Relaxed structures: Pm-3m TmTl(110) on Fm-3m TaN(100)

5 cells of TmTl(110) on 10 of TaN(100), with [1-1-2] along [010]; the film is strained by +4.1% and −4.9% in the plane and −0.6% along its normal. The learned potential PET-MAD placed the film on the substrate, for up to three pairs of terminations. DFT then relaxed up to 6 Å on each side of the interface, with the rest of the substrate held and the rest of the film rigid, and the same atoms of each slab alone.

The interface (60 N, 60 Ta, 25 Tl and 25 Tm atoms), relaxed in r2SCAN+rVV10:
170
Lattice="-6.2063 6.2063 0 -9.3095 -6.2063 0 0 0 38.4" pbc="T T F"
N -9.587 -3.204 6.734
N -6.484 -3.204 6.734
N -12.69 -0.101 6.734
N -9.587 -0.101 6.734
N -6.484 -0.101 6.734
N -3.381 -0.101 6.734
N -0.277 -0.101 6.734
N -9.587 3.003 6.734
N -6.484 3.003 6.734
N -3.381 3.003 6.734
Ta -8.037 -4.759 7.095
Ta -11.14 -1.655 7.095
Ta -8.037 -1.655 7.095
Ta -4.934 -1.656 7.095
Ta -11.14 1.448 7.095
Ta -8.037 1.448 7.095
Ta -4.934 1.448 7.095
Ta -1.831 1.448 7.095
Ta -8.037 4.551 7.095
Ta -4.934 4.551 7.095
Ta -9.547 -3.182 9.021
Ta -6.444 -3.182 9.021
Ta -12.65 -0.079 9.021
Ta -9.547 -0.079 9.021
Ta -6.444 -0.078 9.021
Ta -3.341 -0.078 9.021
Ta -0.238 -0.079 9.021
Ta -9.547 3.025 9.021
Ta -6.444 3.025 9.021
Ta -3.341 3.025 9.021
N -7.995 -4.73 9.272
N -11.098 -1.627 9.272
N -7.995 -1.627 9.272
N -4.892 -1.627 9.272
N -11.098 1.476 9.272
N -7.995 1.476 9.272
N -4.892 1.476 9.272
N -1.789 1.476 9.272
N -7.995 4.58 9.272
N -4.892 4.58 9.272
N -9.61 -3.196 11.275
N -6.507 -3.196 11.275
N -12.714 -0.093 11.275
N -9.61 -0.093 11.275
N -6.507 -0.093 11.275
N -3.404 -0.093 11.275
N -0.301 -0.093 11.275
N -9.61 3.011 11.275
N -6.507 3.011 11.275
N -3.404 3.011 11.275
Ta -8.05 -4.745 11.487
Ta -11.154 -1.641 11.487
Ta -8.05 -1.641 11.487
Ta -4.947 -1.641 11.487
Ta -11.154 1.462 11.487
Ta -8.05 1.462 11.487
Ta -4.947 1.462 11.487
Ta -1.844 1.462 11.487
Ta -8.05 4.565 11.487
Ta -4.947 4.565 11.487
Ta -9.369 -3.366 13.476
Ta -6.147 -3.301 13.459
Ta -12.394 -0.217 13.458
Ta -9.271 -0.171 13.453
Ta -6.178 -0.224 13.466
Ta -3.09 -0.21 13.455
Ta -9.281 2.878 13.47
Ta -6.242 2.894 13.467
Ta -3.051 2.902 13.467
Ta -6.204 5.996 13.474
N -7.779 -1.793 13.649
N -7.739 -4.849 13.7
N -10.828 -1.735 13.725
N -10.85 1.334 13.75
N -4.661 1.373 13.731
N -4.653 4.434 13.68
N -4.627 -1.759 13.763
N -7.748 1.333 13.782
N -1.573 1.304 13.782
N -7.781 4.457 13.787
N -9.478 -3.39 15.726
N -6.165 -3.246 15.709
N -12.491 -0.25 15.713
N -9.305 -0.156 15.724
N -6.288 -0.193 15.711
N -3.206 -0.118 15.657
N -6.385 2.961 15.724
N -6.239 6.002 15.74
Ta -7.918 -1.811 15.81
N -9.352 2.904 15.793
N -3.065 2.95 15.776
Ta -4.776 4.331 15.837
Ta -7.817 -4.81 15.882
Ta -10.857 -1.674 15.947
Ta -4.6 -1.697 15.985
Ta -10.9 1.32 15.963
Ta -1.665 1.255 16.048
Ta -7.76 1.397 16.023
Ta -4.748 1.444 15.956
Ta -7.893 4.545 16.089
Ta -6.363 -3.401 17.855
Ta -9.241 -3.11 17.933
N -7.7 -1.675 17.943
Ta -6.05 -0.426 17.896
Ta -12.546 -0.01 17.907
N -4.634 4.542 17.922
Ta -9.267 -0.116 17.959
Ta -6.007 2.836 18
Ta -3.236 2.822 17.999
Ta -6.238 6.032 17.997
N -7.93 -4.796 18.109
N -10.99 -1.661 18.089
Ta -3.065 -0.293 18.121
Ta -9.296 2.618 18.064
N -4.61 -1.979 18.222
N -7.526 1.225 18.235
N -4.645 1.159 18.196
N -10.968 1.339 18.238
N -1.54 1.448 18.234
N -7.706 4.283 18.253
Tm -11.076 -1.238 20.339
Tm -5.101 -2.456 20.418
Tm -10.58 -4.586 20.477
Tm -6.562 0.916 20.478
Tm -7.333 4.279 20.488
Tl -8.177 -2.423 20.71
Tl -13.932 0.183 20.756
Tl -4.261 3.09 20.823
Tl -9.373 1.559 21.016
Tl -3.514 -0.184 21.099
Tl -10.931 -2.611 23.349
Tl -11.588 1.076 23.265
Tm -8.141 -3.921 23.364
Tm -13.775 -1.346 23.423
Tl -6.006 -1.33 23.434
Tm -8.803 -0.241 23.373
Tl -1.079 -0.085 23.386
Tl -6.714 2.382 23.422
Tm -9.461 3.631 23.442
Tm -3.879 1.306 23.538
Tm -10.69 -4.427 26.029
Tm -5.725 -3.186 26.029
Tl -8.518 -1.944 26.029
Tm -11.311 -0.703 26.029
Tl -3.553 -0.703 26.029
Tl -14.103 0.538 26.029
Tm -6.346 0.538 26.029
Tl -9.138 1.779 26.029
Tl -4.173 3.021 26.029
Tm -6.966 4.262 26.029
Tm -8.212 -3.81 28.684
Tl -11.002 -2.565 28.723
Tm -13.797 -1.327 28.684
Tl -6.037 -1.323 28.723
Tm -8.832 -0.086 28.684
Tl -1.071 -0.082 28.723
Tl -11.622 1.159 28.723
Tm -3.867 1.155 28.684
Tl -6.657 2.4 28.723
Tm -9.453 3.638 28.684
Tm -10.699 -4.442 31.435
Tm -5.734 -3.201 31.435
Tm -11.319 -0.718 31.435
Tm -6.354 0.523 31.435
Tm -6.975 4.247 31.435
Tl -8.529 -1.961 31.454
Tl -3.564 -0.72 31.454
Tl -14.115 0.521 31.454
Tl -9.15 1.763 31.454
Tl -4.185 3.004 31.454

The slab of Fm-3m TaN(100) alone (60 N and 60 Ta atoms), relaxed in r2SCAN+rVV10:
120
Lattice="-6.2063 6.2063 0 -9.3095 -6.2063 0 0 0 25.6" pbc="T T F"
N -9.587 -3.204 7.036
N -6.484 -3.204 7.036
N -12.69 -0.101 7.036
N -9.587 -0.101 7.036
N -6.484 -0.101 7.036
N -3.381 -0.101 7.036
N -0.277 -0.101 7.036
N -9.587 3.003 7.036
N -6.484 3.003 7.036
N -3.381 3.003 7.036
Ta -8.037 -4.759 7.397
Ta -11.14 -1.655 7.397
Ta -8.037 -1.655 7.397
Ta -4.934 -1.656 7.397
Ta -11.14 1.448 7.397
Ta -8.037 1.448 7.397
Ta -4.934 1.448 7.397
Ta -1.831 1.448 7.397
Ta -8.037 4.551 7.397
Ta -4.934 4.551 7.397
Ta -9.547 -3.182 9.322
Ta -6.444 -3.182 9.322
Ta -12.65 -0.079 9.322
Ta -9.547 -0.079 9.322
Ta -6.444 -0.078 9.322
Ta -3.341 -0.078 9.322
Ta -0.238 -0.079 9.322
Ta -9.547 3.025 9.322
Ta -6.444 3.025 9.322
Ta -3.341 3.025 9.322
N -7.995 -4.73 9.573
N -11.098 -1.627 9.573
N -7.995 -1.627 9.573
N -4.892 -1.627 9.573
N -11.098 1.476 9.573
N -7.995 1.476 9.573
N -4.892 1.476 9.573
N -1.789 1.476 9.573
N -7.995 4.58 9.573
N -4.892 4.58 9.573
N -9.61 -3.196 11.577
N -6.507 -3.196 11.577
N -12.714 -0.093 11.577
N -9.61 -0.093 11.577
N -6.507 -0.093 11.577
N -3.404 -0.093 11.577
N -0.301 -0.093 11.577
N -9.61 3.011 11.577
N -6.507 3.011 11.577
N -3.404 3.011 11.577
Ta -8.05 -4.745 11.788
Ta -11.154 -1.641 11.788
Ta -8.05 -1.641 11.788
Ta -4.947 -1.641 11.788
Ta -11.154 1.462 11.788
Ta -8.05 1.462 11.788
Ta -4.947 1.462 11.788
Ta -1.844 1.462 11.788
Ta -8.05 4.565 11.788
Ta -4.947 4.565 11.788
Ta -3.054 2.878 13.75
Ta -6.157 5.982 13.75
Ta -9.255 -3.332 13.752
Ta -6.16 -3.334 13.751
Ta -12.358 -0.229 13.752
Ta -9.264 -0.23 13.751
Ta -6.151 -0.224 13.751
Ta -3.053 -0.235 13.753
Ta -9.254 2.879 13.751
Ta -6.156 2.868 13.753
N -7.72 -4.88 14.038
N -10.823 -1.777 14.037
N -7.719 -1.769 14.035
N -4.621 -1.777 14.037
N -10.822 1.335 14.035
N -7.724 1.326 14.037
N -4.611 1.329 14.037
N -1.518 1.331 14.035
N -7.714 4.432 14.037
N -4.621 4.435 14.035
N -9.343 -3.278 16.019
N -6.245 -3.279 16.02
N -12.446 -0.175 16.019
N -9.349 -0.176 16.019
N -6.237 -0.177 16.018
N -3.137 -0.178 16.02
N -9.34 2.926 16.018
N -6.24 2.925 16.02
N -3.14 2.928 16.018
N -6.244 6.031 16.018
Ta -7.799 -4.84 16.24
Ta -10.901 -1.736 16.24
Ta -7.796 -1.732 16.238
Ta -4.692 -1.739 16.241
Ta -10.898 1.371 16.238
Ta -7.795 1.364 16.241
Ta -4.69 1.368 16.24
Ta -1.589 1.37 16.238
Ta -7.794 4.471 16.24
Ta -4.693 4.473 16.238
Ta -9.241 -3.401 18.159
Ta -6.138 -3.397 18.16
Ta -12.344 -0.298 18.159
Ta -9.241 -0.294 18.16
Ta -6.137 -0.296 18.16
Ta -3.036 -0.299 18.16
Ta -9.241 2.807 18.159
Ta -6.139 2.804 18.16
Ta -3.035 2.808 18.159
Ta -6.138 5.912 18.159
N -7.702 -4.938 18.557
N -10.805 -1.835 18.557
N -7.703 -1.837 18.555
N -4.599 -1.835 18.562
N -10.806 1.266 18.556
N -7.702 1.268 18.562
N -4.599 1.267 18.558
N -1.497 1.266 18.557
N -7.703 4.37 18.557
N -4.6 4.369 18.557

The strained slab of Pm-3m TmTl(110) alone (25 Tl and 25 Tm atoms), relaxed in r2SCAN+rVV10:
50
Lattice="-6.2063 6.2063 0 -9.3095 -6.2063 0 0 0 24" pbc="T T F"
Tl -8.863 -1.703 6.616
Tl -4.532 3.234 6.619
Tl -8.258 -5.452 6.678
Tl -3.892 -0.454 6.654
Tl -9.503 1.976 6.653
Tm -11.014 -4.142 6.777
Tm -6.05 -2.908 6.804
Tm -11.659 -0.463 6.78
Tm -6.68 0.798 6.769
Tm -7.308 4.509 6.792
Tm -8.428 -3.577 9.391
Tl -11.215 -2.32 9.415
Tm -14.019 -1.112 9.391
Tl -6.246 -1.063 9.416
Tm -9.053 0.132 9.387
Tl -1.283 0.169 9.406
Tl -11.837 1.401 9.411
Tm -4.086 1.387 9.389
Tl -6.875 2.642 9.411
Tm -9.676 3.86 9.391
Tl -8.125 -5.413 12.007
Tm -10.918 -4.172 12.007
Tm -5.953 -2.93 12.007
Tl -8.746 -1.689 12.007
Tm -11.538 -0.448 12.007
Tl -3.78 -0.448 12.007
Tm -6.573 0.793 12.007
Tl -9.366 2.035 12.007
Tl -4.401 3.276 12.007
Tm -7.194 4.517 12.007
Tm -8.44 -3.554 14.663
Tl -11.229 -2.309 14.702
Tm -3.474 -2.313 14.663
Tm -14.025 -1.072 14.663
Tl -6.264 -1.068 14.702
Tm -9.06 0.169 14.663
Tl -1.299 0.173 14.702
Tl -11.85 1.414 14.702
Tm -4.095 1.411 14.663
Tl -6.885 2.656 14.702
Tm -10.926 -4.187 17.414
Tm -5.961 -2.946 17.414
Tl -8.757 -1.706 17.433
Tm -11.547 -0.463 17.414
Tl -3.792 -0.465 17.433
Tl -14.343 0.777 17.433
Tm -6.582 0.778 17.414
Tl -9.378 2.018 17.433
Tl -4.413 3.259 17.433
Tm -7.203 4.502 17.414
